Relaxed structures from a DFT study of the gas-phase reaction HfCpCl3 + Si(OOH)(OSiH3)3 → Hf(OOSi(OSiH3)3)CpCl2 + HCl; second reactant: a molecular model of a hydroperoxide, surface modeled: silica

They can include metastable forms and fragments. Learned potentials proposed many of the starting structures.

A free molecule (5 C, 2 Cl, 14 H, 1 Hf, 5 O and 4 Si atoms, singlet), relaxed in ωB97X-D3(BJ):
31
pbc="F F F"
Hf 1.158 -0.613 0.921
C 0.31 0.567 2.923
H -0.688 1 2.863
C 1.52 1.208 2.565
H 1.622 2.221 2.178
C 2.582 0.282 2.759
H 3.635 0.468 2.547
C 2.028 -0.926 3.243
H 2.577 -1.84 3.462
C 0.621 -0.76 3.327
H -0.097 -1.52 3.637
Cl 2.396 0.757 -0.585
Cl 1.951 -2.837 0.677
O -0.824 -0.491 0.519
O -0.251 -1.02 -0.728
Si -0.94 -0.116 -1.983
O -0.782 1.454 -1.673
Si -1.272 2.531 -0.531
H -1.366 3.862 -1.177
H -2.592 2.139 0.019
H -0.279 2.592 0.568
O -2.486 -0.541 -2.072
Si -3.624 -1.285 -1.137
H -4.754 -1.645 -2.026
H -3.056 -2.505 -0.517
H -4.096 -0.352 -0.084
O -0.127 -0.551 -3.287
Si 1.389 -0.52 -3.946
H 2.282 -1.412 -3.172
H 1.908 0.867 -3.95
H 1.257 -1.014 -5.337

The reactants' complex (5 C, 3 Cl, 15 H, 1 Hf, 5 O and 4 Si atoms, singlet), relaxed in ωB97X-D3(BJ):
33
pbc="F F F"
Hf 1.212 0.07 1.405
C 1.259 -2.157 0.294
H 0.566 -2.335 -0.527
C 2.568 -1.623 0.181
H 3.055 -1.318 -0.742
C 3.108 -1.51 1.485
H 4.082 -1.096 1.741
C 2.134 -1.976 2.406
H 2.229 -1.98 3.492
C 0.996 -2.386 1.667
H 0.069 -2.773 2.086
Cl 2.618 1.33 2.847
Cl -0.61 0.013 3.062
Cl 1.86 1.352 -0.563
O -1.64 -0.949 0.435
H -1.725 -0.757 1.401
O -0.698 0.066 0.077
Si -1.388 1.182 -1.044
O -0.814 0.843 -2.495
Si 0.424 0.24 -3.401
H 1.052 -0.908 -2.702
H 1.422 1.292 -3.688
H -0.18 -0.238 -4.669
O -1.024 2.649 -0.517
Si -0.25 3.353 0.753
H -1.24 4.176 1.486
H 0.208 2.291 1.688
H 0.889 4.17 0.3
O -2.977 0.975 -1.005
Si -4.056 -0.24 -1.295
H -4.602 -0.735 -0.01
H -3.394 -1.345 -2.031
H -5.152 0.323 -2.118
